Relaxed structures from a DFT study of one NH3 molecule in hydrogenated amorphous carbon (a-C:H) with 36% H (modelled as C96H54)

They can include metastable forms, forms that only their symmetry keeps from distorting, and reference structures, such as a clean host or a free molecule. Many lattices were held, and may come from another functional. Learned potentials proposed many of the starting structures, and made any amorphous part.

A cell of the film with one added NH3 (96 C, 57 H and 1 N atoms), relaxed in r2SCAN+rVV10:
154
Lattice="10.2548 -0.0977 -0.2893 -0.0942 10.4037 0.2877 -0.2813 0.2827 10.4784" pbc="T T T"
H 2.596 0.756 -0.036
C 7.513 5.346 -0.029
C 7.94 1.735 0.387
C 5.548 1.965 0.391
C 8.147 3.054 0.375
H 2.4 8.943 0.443
C 4.839 5.102 0.497
H 1.798 6.598 0.506
C 6.397 10.149 0.554
H 4.334 9.359 0.664
H 10.138 0.436 0.809
C 3.103 1.192 0.818
H 0.853 4.396 0.894
C 4.55 0.993 1.104
H 4.498 5.951 1.089
C 5.037 9.958 1.248
H 7.383 7.696 1.339
H 8.125 9.329 1.33
C 7.736 5.129 1.448
C 0.518 3.632 1.59
C 4.856 4.01 1.577
C 8.252 0.939 1.656
C 2.502 2.019 1.677
C 8.186 3.716 1.717
H 4.979 7.291 1.697
C 7.415 10.062 1.673
C 9.743 0.511 1.834
C 1.145 2.473 1.838
C 5.729 2.769 1.764
H 9.507 8.798 1.825
H 1.338 8.709 2.026
C 9.64 3.747 2.289
C 3.755 3.924 2.34
H 2.984 4.693 2.382
C 7.085 7.403 2.351
C 4.753 1.74 2.455
C 7.419 5.93 2.478
C 5.55 7.686 2.542
C 7.061 2.961 2.591
C 5.346 9.225 2.6
C 9.837 9.438 2.648
H 9.773 4.734 2.74
H 3.019 7.616 2.676
C 0.379 1.646 2.835
C 3.458 2.522 2.793
H 1.655 10.143 2.915
C 7.679 1.603 2.991
C 1.08 9.209 2.965
C 6.761 9.665 2.962
C 9.972 2.655 3.327
C 7.57 8.45 3.443
H 3.428 9.899 3.41
H 1.051 1.117 3.511
C 6.7 0.508 3.635
C 5.12 0.829 3.62
C 2.829 7.749 3.743
C 4.469 9.817 3.705
C 7.152 5.303 3.832
C 5.16 6.933 3.79
C 9.016 8.836 3.826
H 1.281 4.181 3.884
C 8.756 2.083 3.996
C 6.917 3.738 3.961
H 9.526 7.869 3.953
C 1.722 8.438 4.066
C 3.104 2.258 4.254
C 5.822 5.864 4.251
H 7.156 8.032 4.359
H 9.126 1.225 4.539
C 0.836 3.437 4.552
C 4.052 7.49 4.615
C 8.363 5.497 4.734
C 5.645 3.656 4.782
H 8.836 6.467 4.844
C 4.281 1.471 4.884
C 8.083 3.142 4.874
C 2.018 2.573 5.007
C 4.624 8.965 4.975
C 8.961 4.354 5.092
C 5.137 4.884 5.06
C 9.184 9.495 5.253
C 6.817 10.236 5.259
C 5.322 2.406 5.471
C 1.323 8.575 5.503
C 5.996 9.202 5.549
C 0.155 4.254 5.707
H 0.939 7.561 5.723
C 3.627 0.455 5.795
H 0.662 5.222 5.804
C 3.681 6.648 5.832
C 4.095 5.362 5.924
C 0.158 9.397 6.067
C 8.045 10.203 6.139
C 3.859 9.424 6.192
H 9.592 1.425 6.279
C 6.264 1.985 6.319
C 7.675 2.485 6.297
C 1.932 2.036 6.437
C 2.554 0.693 6.548
C 8.563 1.188 6.532
C 2.517 8.723 6.519
H 0.277 3.748 6.668
H 3.727 4.722 6.727
H 0.897 2.018 6.755
H 6.096 1.102 6.919
C 6.165 8.668 6.934
C 2.86 7.281 6.957
H 6.189 7.567 6.981
H 2.415 2.755 7.122
H 1.935 6.707 7.104
H 8.76 7.584 7.167
C 7.517 9.32 7.37
C 8.013 3.387 7.475
C 4.813 9.267 7.484
C 0.504 9.566 7.476
H 8.568 1.035 7.614
H 9.077 3.555 7.618
C 1.988 9.779 7.552
H 5.049 10.287 7.799
C 8.612 8.39 7.906
H 4.566 6.682 8.102
H 7.28 10.03 8.171
C 3.651 7.234 8.298
H 6.135 3.642 8.393
C 7.21 3.824 8.453
C -0.283 9.12 8.473
C 4.012 8.667 8.633
H 0.474 1.589 8.71
H 8.248 7.913 8.824
C 2.701 9.496 8.892
H 6.354 1.531 9.122
N 0.455 2.517 9.135
H 3.64 4.566 9.131
H 5.619 5.545 9.102
H 3.02 10.462 9.303
H 8.85 4.572 9.524
C 2.929 6.591 9.453
H 4.611 8.674 9.55
H 1.342 2.639 9.619
C 7.789 4.351 9.747
H -0.263 2.486 9.862
C 0.287 9.137 9.864
C 3.353 5.228 9.962
C 1.803 8.801 9.955
H 4.811 2.904 10.12
C 5.756 5.894 10.128
H 7.789 6.496 10.075
H 5.63 6.981 10.077
C 2.039 7.327 10.132
C 6.408 1.44 10.21
H 6.311 9.659 10.278
H 0.122 10.132 10.308
H 2.519 4.759 10.488
H -0.258 8.431 10.506

A cell of the film with one added NH3 (96 C, 57 H and 1 N atoms), relaxed in r2SCAN+rVV10:
154
Lattice="10.2548 -0.0977 -0.2893 -0.0942 10.4037 0.2877 -0.2813 0.2827 10.4784" pbc="T T T"
C 7.5 5.331 -0.034
C 7.938 1.718 0.382
C 5.541 1.961 0.387
C 8.125 3.038 0.375
H 2.397 9.032 0.447
C 4.832 5.104 0.513
H 1.842 6.665 0.558
C 6.388 10.143 0.55
H 4.328 9.348 0.662
H 10.128 0.426 0.798
C 3.096 1.215 0.786
H 0.812 4.385 0.85
C 4.537 0.991 1.091
H 4.508 5.95 1.117
C 5.027 9.953 1.244
H 7.378 7.689 1.336
H 8.118 9.319 1.323
C 7.726 5.12 1.443
C 8.249 0.927 1.648
C 0.496 3.618 1.552
C 4.843 4.003 1.582
C 2.491 2.02 1.661
C 8.172 3.707 1.711
H 4.972 7.287 1.699
C 7.409 10.052 1.667
C 9.74 0.499 1.826
C 1.132 2.466 1.806
C 5.717 2.762 1.763
H 9.504 8.787 1.821
H 1.334 8.685 2.028
C 9.631 3.735 2.268
C 3.742 3.915 2.344
C 7.08 7.396 2.348
C 4.739 1.732 2.449
H 2.971 4.683 2.386
C 7.415 5.924 2.472
C 5.545 7.681 2.542
C 7.052 2.953 2.588
C 5.341 9.22 2.598
C 9.836 9.427 2.644
H 9.774 4.724 2.711
H 3.024 7.606 2.681
C 0.377 1.639 2.814
C 3.442 2.51 2.791
H 1.655 10.127 2.902
C 7.674 1.596 2.982
C 1.079 9.194 2.962
C 6.757 9.658 2.957
C 9.97 2.645 3.307
C 7.566 8.443 3.439
H 3.424 9.894 3.411
H 1.059 1.116 3.486
C 6.698 0.503 3.627
C 5.115 0.825 3.615
C 2.832 7.741 3.747
C 4.466 9.813 3.703
C 7.15 5.296 3.827
C 5.162 6.929 3.792
C 9.014 8.824 3.821
H 1.285 4.159 3.862
H 9.523 7.856 3.944
C 8.755 2.074 3.982
C 6.916 3.731 3.96
C 1.723 8.429 4.067
C 3.097 2.252 4.259
C 5.824 5.86 4.252
H 7.152 8.027 4.356
H 9.127 1.213 4.518
C 0.832 3.423 4.533
C 4.057 7.488 4.62
C 8.364 5.491 4.725
C 5.65 3.653 4.79
H 8.84 6.461 4.828
C 4.281 1.47 4.883
C 8.088 3.133 4.868
C 2.011 2.568 5.014
C 4.625 8.964 4.975
C 8.961 4.348 5.08
C 5.144 4.882 5.069
C 9.184 9.479 5.248
C 6.819 10.236 5.251
C 5.33 2.401 5.474
C 1.327 8.566 5.504
C 5.998 9.203 5.547
C 0.158 4.251 5.676
H 0.948 7.549 5.728
C 3.623 0.454 5.79
H 0.671 5.216 5.773
C 3.697 6.652 5.845
C 4.111 5.367 5.94
C 0.159 9.384 6.065
C 8.051 10.198 6.128
H 9.609 1.412 6.228
C 3.859 9.426 6.189
C 6.278 1.972 6.315
C 7.694 2.464 6.295
C 2.552 0.692 6.545
C 8.588 1.172 6.51
C 1.947 2.046 6.46
C 2.521 8.723 6.52
H 0.281 3.738 6.631
H 0.927 2.039 6.836
H 3.752 4.732 6.753
H 6.108 1.092 6.916
C 6.164 8.681 6.936
C 2.875 7.288 6.966
H 6.189 7.581 6.994
H 2.494 2.75 7.116
H 1.957 6.705 7.101
H 8.739 7.626 7.158
C 7.512 9.341 7.371
C 8.039 3.326 7.503
C 4.814 9.284 7.479
C 0.506 9.563 7.472
C 1.989 9.783 7.548
H 8.631 1.019 7.593
H 9.536 5.562 7.554
H 9.109 3.401 7.704
H 5.048 10.306 7.785
C 8.603 8.417 7.913
H 4.574 6.705 8.126
H 7.271 10.064 8.158
H 6.145 3.723 8.31
C 3.659 7.259 8.313
C 7.225 3.823 8.443
H 0.719 5.183 8.489
H 0.322 6.759 8.496
C -0.283 9.135 8.476
N -0.064 5.825 8.609
C 4.018 8.694 8.634
H 8.245 7.927 8.826
C 2.709 9.525 8.89
H 6.346 1.529 9.12
H 5.595 5.547 9.111
H 3.611 4.602 9.15
H 3.031 10.498 9.278
C 2.946 6.64 9.487
H 4.622 8.707 9.547
H 8.83 4.568 9.561
C 7.77 4.33 9.756
C 0.292 9.174 9.866
C 3.339 5.264 9.986
C 1.817 8.855 9.971
H 4.807 2.904 10.117
C 5.746 5.891 10.137
H 7.792 6.467 10.058
H 5.624 6.98 10.091
C 6.4 1.436 10.208
C 2.081 7.391 10.181
H 6.302 9.656 10.272
H 0.117 10.175 10.29
H 2.316 1.134 10.371
H 2.498 4.806 10.513
H -0.248 8.471 10.516

A cell of the film with one added NH3 (96 C, 57 H and 1 N atoms), relaxed in r2SCAN+rVV10:
154
Lattice="10.2548 -0.0977 -0.2893 -0.0942 10.4037 0.2877 -0.2813 0.2827 10.4784" pbc="T T T"
C 7.57 5.409 -0.052
H 2.845 4.607 0.064
C 8.001 1.802 0.373
C 5.627 2.049 0.396
C 8.208 3.12 0.356
H 2.429 9.082 0.409
C 4.904 5.187 0.501
H 1.854 6.732 0.534
C 6.449 10.222 0.531
H 4.381 9.438 0.636
H 10.182 0.507 0.779
C 3.16 1.292 0.779
H 0.904 4.47 0.861
C 4.605 1.077 1.077
H 4.605 6.037 1.111
C 5.086 10.034 1.222
H 7.424 7.758 1.311
H 8.174 9.396 1.31
C 7.784 5.192 1.426
C 0.563 3.698 1.546
C 8.306 1.004 1.64
C 2.557 2.104 1.65
C 4.921 4.084 1.571
C 8.237 3.782 1.696
H 5.02 7.364 1.676
C 7.465 10.13 1.653
C 9.795 0.577 1.808
C 1.196 2.544 1.797
C 5.794 2.837 1.765
H 9.566 8.866 1.794
H 1.407 8.811 1.998
C 9.69 3.816 2.253
C 3.817 3.999 2.327
C 7.129 7.467 2.324
C 4.803 1.811 2.437
H 3.046 4.767 2.364
C 7.467 5.995 2.454
C 5.596 7.752 2.521
C 7.12 3.025 2.582
H 3.078 7.687 2.644
C 5.394 9.292 2.575
C 9.889 9.504 2.621
H 9.83 4.805 2.699
C 0.431 1.718 2.799
C 3.514 2.599 2.773
C 1.133 9.279 2.948
C 6.809 9.73 2.939
H 1.704 10.217 2.936
C 7.736 1.665 2.98
C 10.026 2.727 3.291
C 7.616 8.513 3.412
H 3.473 9.961 3.377
H 1.107 1.192 3.473
C 6.749 0.567 3.617
C 5.164 0.888 3.597
C 2.878 7.802 3.711
C 4.513 9.878 3.677
H 1.336 4.27 3.838
C 7.207 5.369 3.811
C 5.21 6.994 3.769
C 9.061 8.895 3.791
C 6.976 3.803 3.945
H 9.57 7.927 3.909
C 8.819 2.15 3.981
C 1.765 8.482 4.035
C 3.156 2.328 4.229
C 5.877 5.929 4.233
H 7.206 8.094 4.33
H 9.197 1.298 4.533
C 0.891 3.52 4.497
C 4.095 7.545 4.591
C 8.421 5.565 4.708
C 5.702 3.718 4.761
H 8.896 6.535 4.814
C 4.324 1.526 4.856
C 8.144 3.208 4.859
C 4.662 9.023 4.948
C 2.05 2.636 4.953
C 5.196 4.946 5.045
C 9.017 4.422 5.068
C 9.223 9.535 5.226
C 6.858 10.286 5.238
C 5.381 2.459 5.436
C 1.363 8.597 5.472
C 6.033 9.253 5.522
C 0.212 4.317 5.667
H 0.995 7.576 5.687
C 3.648 0.505 5.755
H 0.728 5.276 5.797
C 3.736 6.706 5.819
C 4.161 5.426 5.918
C 0.19 9.405 6.04
C 8.083 10.242 6.121
H 0.718 1.629 6.17
C 3.897 9.476 6.167
C 1.758 1.938 6.266
C 6.321 2.048 6.29
C 7.734 2.541 6.28
H 9.617 1.457 6.38
C 2.541 0.711 6.47
C 8.575 1.222 6.538
C 2.556 8.759 6.492
H 0.322 3.772 6.606
H 3.82 4.804 6.745
H 6.157 1.166 6.893
C 2.91 7.331 6.946
H 6.203 7.61 6.947
C 6.196 8.711 6.904
H 1.759 2.625 7.123
H 1.991 6.749 7.092
H 8.794 7.608 7.15
H 3.799 2.748 7.267
C 7.551 9.348 7.345
C 0.535 9.579 7.444
C 8.095 3.418 7.473
C 4.85 9.327 7.453
C 2.012 9.812 7.508
H 8.514 1.069 7.619
H 9.169 3.54 7.631
H 5.105 10.347 7.753
C 8.644 8.418 7.884
H 4.604 6.75 8.119
H 7.312 10.051 8.151
N 4.005 2.73 8.262
H 6.216 3.765 8.347
C 3.689 7.309 8.298
H 4.532 1.868 8.392
C 7.295 3.896 8.433
C -0.253 9.156 8.447
C 4.048 8.747 8.611
H 3.125 2.6 8.762
H 8.281 7.947 8.805
C 2.732 9.575 8.852
H 6.424 1.625 9.113
H 5.656 5.562 9.092
H 3.666 4.678 9.174
H 3.041 10.553 9.238
H 8.929 4.645 9.525
C 2.971 6.699 9.476
H 4.646 8.769 9.527
C 7.865 4.418 9.729
C 0.317 9.239 9.834
C 1.835 8.91 9.934
C 3.392 5.346 9.995
H 5.685 7.032 10.02
H 4.929 3.015 10.136
C 5.811 5.946 10.104
H 7.844 6.563 10.06
C 2.082 7.446 10.144
C 6.47 1.516 10.2
H 0.147 10.255 10.225
H 6.363 9.733 10.254
H 2.364 1.171 10.389
H -0.223 8.562 10.512

A cell of the film with one added NH3 (96 C, 57 H and 1 N atoms), relaxed in r2SCAN+rVV10:
154
Lattice="10.2548 -0.0977 -0.2893 -0.0942 10.4037 0.2877 -0.2813 0.2827 10.4784" pbc="T T T"
C 7.458 5.264 -0.051
H 2.721 4.503 0.047
C 7.891 1.669 0.403
C 5.498 1.918 0.397
C 8.105 2.985 0.397
C 4.787 5.063 0.505
H 1.71 6.609 0.505
H 2.356 8.955 0.468
C 6.34 10.096 0.571
H 4.276 9.31 0.686
H 10.076 0.377 0.815
C 3.052 1.174 0.801
H 0.796 4.343 0.871
C 4.493 0.953 1.106
H 4.494 5.922 1.105
H 7.311 7.659 1.342
H 8.069 9.274 1.344
C 4.978 9.915 1.265
C 7.675 5.073 1.431
C 0.455 3.575 1.558
C 4.793 3.965 1.579
C 8.199 0.881 1.666
C 2.448 1.98 1.673
C 8.131 3.664 1.723
H 4.903 7.255 1.722
C 7.36 10.006 1.687
C 9.69 0.456 1.843
C 1.088 2.422 1.813
C 5.671 2.726 1.768
H 9.452 8.745 1.846
H 1.278 8.634 2.054
C 9.592 3.7 2.272
C 3.693 3.88 2.342
H 2.921 4.647 2.38
C 7.018 7.356 2.352
C 4.694 1.699 2.46
C 7.344 5.878 2.454
C 7.005 2.911 2.596
C 5.487 7.649 2.559
C 5.288 9.186 2.62
H 9.739 4.69 2.71
H 2.972 7.576 2.708
C 9.784 9.387 2.666
C 0.331 1.6 2.823
C 3.397 2.478 2.8
H 1.603 10.084 2.912
C 7.626 1.556 2.991
C 1.026 9.152 2.984
C 6.706 9.617 2.977
C 9.928 2.609 3.312
H 3.375 9.863 3.437
H 1.014 1.079 3.496
C 7.512 8.399 3.456
C 6.652 0.467 3.641
C 5.069 0.794 3.629
C 4.417 9.783 3.727
H 1.25 4.117 3.847
C 7.094 5.251 3.809
C 5.11 6.901 3.81
C 2.784 7.714 3.775
C 8.96 8.784 3.843
C 8.711 2.037 3.983
C 6.864 3.689 3.965
H 9.477 7.821 3.964
C 1.672 8.398 4.094
C 3.055 2.229 4.269
C 5.768 5.82 4.252
H 7.092 7.987 4.373
H 9.083 1.172 4.512
C 0.796 3.396 4.532
C 8.347 5.44 4.648
C 4.01 7.462 4.646
H 8.848 6.4 4.706
C 5.6 3.614 4.797
C 4.231 1.443 4.897
C 8.048 3.096 4.873
C 1.969 2.547 5.022
C 8.928 4.308 5.048
C 4.576 8.942 5.007
C 5.077 4.842 5.06
C 9.127 9.436 5.273
C 6.774 10.211 5.268
C 5.29 2.363 5.49
C 1.273 8.537 5.53
C 5.941 9.194 5.591
C 0.122 4.243 5.657
H 0.617 5.221 5.718
C 3.552 0.434 5.792
H 0.9 7.52 5.757
C 4.046 5.331 5.939
C 3.646 6.622 5.864
C 0.103 9.351 6.09
C 8.005 10.175 6.143
H 9.582 1.383 6.178
C 3.795 9.414 6.21
C 6.246 1.929 6.322
C 7.666 2.416 6.299
H 7.159 6.615 6.322
C 8.573 1.138 6.496
C 1.898 2.035 6.471
C 2.465 8.702 6.543
C 2.488 0.674 6.555
H 0.26 3.769 6.631
H 3.686 4.691 6.746
H 6.647 5.151 6.733
H 0.879 2.047 6.849
H 6.075 1.052 6.925
C 2.828 7.266 6.989
C 6.076 8.75 7.01
H 2.455 2.735 7.122
N 7.046 6 7.125
H 1.909 6.685 7.144
H 6.047 7.676 7.169
H 8.73 7.668 7.212
H 7.992 5.728 7.382
C 7.452 9.367 7.416
C 8.025 3.241 7.521
C 4.73 9.337 7.524
C 0.45 9.556 7.493
H 8.658 0.993 7.575
C 1.93 9.765 7.567
H 9.095 3.404 7.666
H 4.892 10.372 7.837
C 8.553 8.448 7.964
H 4.543 6.707 8.153
C 9.915 9.072 8.222
H 7.251 10.115 8.191
C 3.617 7.249 8.333
H 6.142 3.522 8.401
C 7.219 3.666 8.495
C 3.952 8.694 8.663
H 8.197 7.953 8.875
C 2.639 9.506 8.915
H 6.306 1.466 9.137
H 5.552 5.421 9.093
H 3.537 4.569 9.155
H 2.949 10.48 9.311
C 2.878 6.611 9.485
H 8.824 4.489 9.556
H 4.556 8.703 9.576
C 7.761 4.257 9.763
C 0.244 9.213 9.895
C 3.278 5.237 9.99
H 7.726 6.41 10.033
H 5.585 6.885 10.008
C 1.745 8.823 9.98
H 4.766 2.857 10.122
C 5.699 5.798 10.106
C 1.968 7.344 10.144
C 6.357 1.385 10.225
H 6.25 9.606 10.295
H 0.13 10.232 10.296
H 2.27 1.088 10.389
H -0.326 8.557 10.567

A cell of the film with one added NH3 (96 C, 57 H and 1 N atoms), relaxed in r2SCAN+rVV10:
154
Lattice="10.7473 0.3536 -0.4012 0.3643 10.5451 0.0131 -0.4098 0.0125 10.3852" pbc="T T T"
C 9.972 5.804 -0.058
H 1.183 2.84 0.002
C 3.367 7.91 0.169
C 0.417 7.99 0.202
C 9.772 10.341 0.175
H 3.515 2.204 0.312
H 5.825 2.446 0.324
C 6.387 5.496 0.261
C 7.704 5.811 0.252
C 8.07 8.329 0.373
H 1.206 4.961 0.468
H 10.532 1.608 0.572
H 3.818 3.911 0.632
H 2.608 6.021 0.756
C 10.291 8.076 0.759
C 6.656 8.752 0.776
C 5.447 6.586 0.884
C 9.709 1.037 1.021
H 8.827 1.694 0.979
C 8.263 6.939 1.042
C 9.253 9.12 0.994
C 9.777 6.725 1.131
H 3.236 8.251 1.202
H 6.682 9.729 1.275
H 4.634 6.092 1.425
C 6.188 7.627 1.776
H 4.198 1.349 2.198
C 7.508 7.115 2.3
C 8.879 9.34 2.435
C 9.994 0.808 2.525
C 10.302 6.29 2.479
H 1.644 1.852 2.553
H 3.535 3.711 2.722
H 0.36 5.206 2.818
H 4.869 9.087 2.783
H 7.411 6.197 2.891
H 9.808 1.778 3.003
C 5.525 8.241 3.021
H 5.833 2.835 3.144
C 9.333 10.391 3.14
C 1.764 0.964 3.186
H 10.59 3.858 3.227
C 8.03 8.247 3.167
C 0.705 0.144 3.336
C 4.372 1.248 3.277
H 5.096 0.436 3.404
H 4.458 5.811 3.359
H 8.04 3.796 3.478
H 7.777 2.015 3.566
H 4.913 7.523 3.574
C 3.949 3.681 3.738
C 9.996 6.713 3.738
C 4.995 2.552 3.795
C 6.729 8.672 3.841
C 3.045 0.911 4.014
C 4.658 4.968 4.007
H 1.201 9.813 3.989
H 1.862 3.353 4.121
C 10.078 3.931 4.176
C 9.053 7.77 4.163
C 8.733 3.917 4.302
C 7.683 1.379 4.43
C 8.646 10.731 4.419
H 3.471 10.453 4.472
C 2.78 3.338 4.721
C 10.689 6.156 4.91
C 5.57 5.032 4.979
C 6.814 9.215 5.049
C 2.934 1.9 5.234
H 6.161 5.934 5.15
C 5.453 2.469 5.261
H 2.258 5.295 5.278
C 9.195 8.51 5.29
H 0.813 1.48 5.379
C 10.65 4.635 5.386
H 2.582 7.794 5.371
C 6.751 1.658 5.534
C 8.203 9.656 5.491
C 8.35 4.201 5.676
H 4.175 7.973 5.654
H 5.949 9.429 5.675
H 6.371 0.685 5.784
C 2.479 4.37 5.823
H 0.439 8.85 5.795
C 5.738 3.872 5.906
N 3.257 8.335 5.915
C 1.689 1.509 6.035
C 10.555 8.488 5.96
C 4.27 1.831 6.07
C 0.301 6.709 6.235
H 4.453 0.762 6.254
C 9.47 4.569 6.347
H 10.099 10.8 6.32
H 1.822 0.498 6.454
C 7.17 3.785 6.521
C 1.209 3.961 6.578
H 3.666 5.846 6.739
C 7.378 2.263 6.89
H 3.106 8.053 6.888
C 3.458 4.804 6.963
C 8.212 10.089 7.036
C 1.503 2.505 7.134
H 5.274 6.642 7.132
C 4.761 4.028 7.16
C 8.869 1.829 7.33
H 7.392 5.742 7.254
C 9.542 10.862 7.264
C 4.24 2.576 7.442
C 0.774 6.286 7.482
H 8.298 9.111 7.521
C 9.834 2.717 7.664
C 7.159 4.754 7.679
C 9.623 4.246 7.82
C 1.165 4.914 7.798
C 7.072 10.753 7.823
C 6.475 1.539 7.928
C -0.005 8.423 7.867
C 2.81 2.458 7.987
C 5.7 4.807 8.211
C 5.35 6.304 8.172
C 10.378 9.888 8.165
C 0.537 2.106 8.302
C 2.606 4.828 8.314
H 2.773 1.436 8.404
C 0.565 7.227 8.431
H 6.443 10.075 8.381
H 0.74 1.06 8.565
C 5.146 2.004 8.577
C 8.308 4.426 8.643
H 6.216 6.842 8.568
H 4.701 1.058 8.918
C 0.215 4.397 8.901
H 8.121 3.416 9.031
C 4.171 6.651 8.998
H 5.785 8.684 9.049
C 2.522 3.437 9.083
C 3.002 6.011 9.126
C 0.995 3.145 9.354
C 5.734 4.293 9.673
H 7.808 8.292 9.672
C 10.576 9.82 9.694
H 6.708 3.839 9.78
C 8.408 5.31 9.846
C 4.947 2.982 9.86
C 0.716 6.882 9.858
H 2.64 8.732 9.881
H 8.567 10.647 9.864
C 5.262 8.751 10.004
H 4.65 9.66 9.968
C 0.121 5.392 10.094
C 3.463 3.152 10.237
C 2.19 6.665 10.238
C 4.377 7.537 10.181
H 0.711 10.078 10.352

A cell of the film with one added NH3 (96 C, 57 H and 1 N atoms), relaxed in r2SCAN+rVV10:
154
Lattice="10.7473 0.3536 -0.4012 0.3643 10.5451 0.0131 -0.4098 0.0125 10.3852" pbc="T T T"
C 9.973 5.804 -0.064
H 1.185 2.845 0.003
C 3.37 7.92 0.147
C 7.703 5.818 0.242
C 0.419 7.989 0.196
C 9.778 10.343 0.17
H 3.52 2.212 0.314
H 5.829 2.456 0.321
C 6.385 5.504 0.251
C 8.073 8.334 0.366
H 1.211 4.966 0.466
H 10.553 1.602 0.569
H 3.821 3.922 0.627
H 2.614 6.046 0.761
C 10.293 8.076 0.756
C 6.658 8.757 0.767
C 5.446 6.592 0.878
C 9.719 1.043 1.013
H 8.846 1.71 0.953
C 8.263 6.944 1.032
C 9.256 9.124 0.989
C 9.775 6.724 1.126
H 3.242 8.265 1.177
H 6.682 9.735 1.265
H 4.632 6.105 1.425
C 6.19 7.631 1.768
H 4.205 1.32 2.205
C 7.511 7.119 2.29
C 8.882 9.344 2.428
C 9.98 0.827 2.522
H 1.71 1.792 2.465
C 10.286 6.276 2.475
H 3.529 3.699 2.72
H 0.342 5.191 2.814
H 1.549 7.788 2.836
H 4.871 9.076 2.785
H 7.412 6.201 2.881
H 9.772 1.797 2.993
C 5.534 8.234 3.021
H 5.828 2.824 3.141
C 9.328 10.398 3.133
C 1.772 0.956 3.171
H 10.595 3.847 3.226
C 8.035 8.25 3.158
C 4.375 1.232 3.286
C 0.682 0.19 3.37
H 5.1 0.422 3.425
H 4.394 5.812 3.383
N 2.317 7.468 3.428
H 8.043 3.793 3.473
H 7.765 2.015 3.563
H 4.935 7.507 3.574
C 3.945 3.67 3.735
C 9.984 6.701 3.735
H 2.845 8.302 3.683
C 4.992 2.543 3.795
C 6.736 8.673 3.834
C 3.045 0.904 4.018
C 4.646 4.962 4.003
H 1.859 3.335 4.12
H 1.141 9.918 4.103
C 10.081 3.92 4.174
C 9.054 7.771 4.156
C 8.735 3.91 4.298
H 1.879 7.126 4.285
C 7.679 1.379 4.428
C 8.643 10.732 4.415
H 3.471 10.441 4.475
C 2.777 3.326 4.719
C 10.68 6.147 4.907
C 5.564 5.026 4.968
C 6.819 9.207 5.045
H 6.14 5.936 5.148
C 2.935 1.89 5.239
C 5.453 2.465 5.26
H 2.256 5.276 5.262
C 9.197 8.511 5.283
H 0.813 1.469 5.388
C 10.649 4.627 5.384
C 6.749 1.654 5.533
C 8.204 9.656 5.487
C 8.351 4.196 5.67
H 5.954 9.392 5.681
H 6.372 0.68 5.783
C 2.476 4.361 5.819
H 0.446 8.834 5.786
C 5.739 3.87 5.899
C 1.69 1.504 6.042
C 10.554 8.482 5.954
C 4.271 1.829 6.073
C 0.295 6.702 6.231
H 4.464 0.762 6.263
C 9.47 4.563 6.343
H 10.098 10.799 6.314
H 1.819 0.497 6.477
C 7.17 3.783 6.515
C 1.209 3.957 6.576
H 3.658 5.849 6.728
C 7.378 2.262 6.888
C 3.456 4.806 6.955
C 8.212 10.089 7.032
C 1.503 2.504 7.138
H 5.267 6.648 7.119
C 4.761 4.031 7.153
H 7.394 5.741 7.243
C 8.87 1.828 7.327
C 9.543 10.86 7.26
C 4.241 2.579 7.441
C 0.774 6.283 7.477
H 8.297 9.11 7.517
C 9.834 2.716 7.664
C 7.159 4.756 7.671
C 9.624 4.245 7.817
C 1.166 4.913 7.795
C 7.073 10.754 7.821
C 6.477 1.54 7.926
C -0.006 8.419 7.862
C 2.812 2.459 7.988
C 5.7 4.811 8.201
C 5.349 6.309 8.158
C 10.379 9.885 8.159
C 0.538 2.105 8.305
C 2.607 4.83 8.309
H 2.776 1.438 8.408
C 0.564 7.224 8.425
H 6.446 10.076 8.382
H 0.741 1.06 8.571
C 5.148 2.009 8.576
C 8.307 4.428 8.636
H 6.215 6.847 8.55
H 4.703 1.064 8.92
C 0.216 4.398 8.898
H 8.119 3.419 9.027
C 4.172 6.652 8.988
H 5.794 8.682 9.04
C 2.524 3.44 9.081
C 3.005 6.013 9.121
C 0.997 3.147 9.353
C 5.734 4.301 9.665
H 7.813 8.3 9.665
C 10.579 9.819 9.688
H 6.708 3.847 9.772
C 8.408 5.314 9.838
H 2.649 8.733 9.846
C 4.949 2.989 9.856
C 0.718 6.883 9.852
H 8.574 10.651 9.86
C 5.268 8.753 9.992
H 4.656 9.662 9.951
C 0.124 5.393 10.091
C 3.466 3.159 10.236
C 2.195 6.671 10.231
C 4.38 7.541 10.168
H 0.718 10.074 10.343
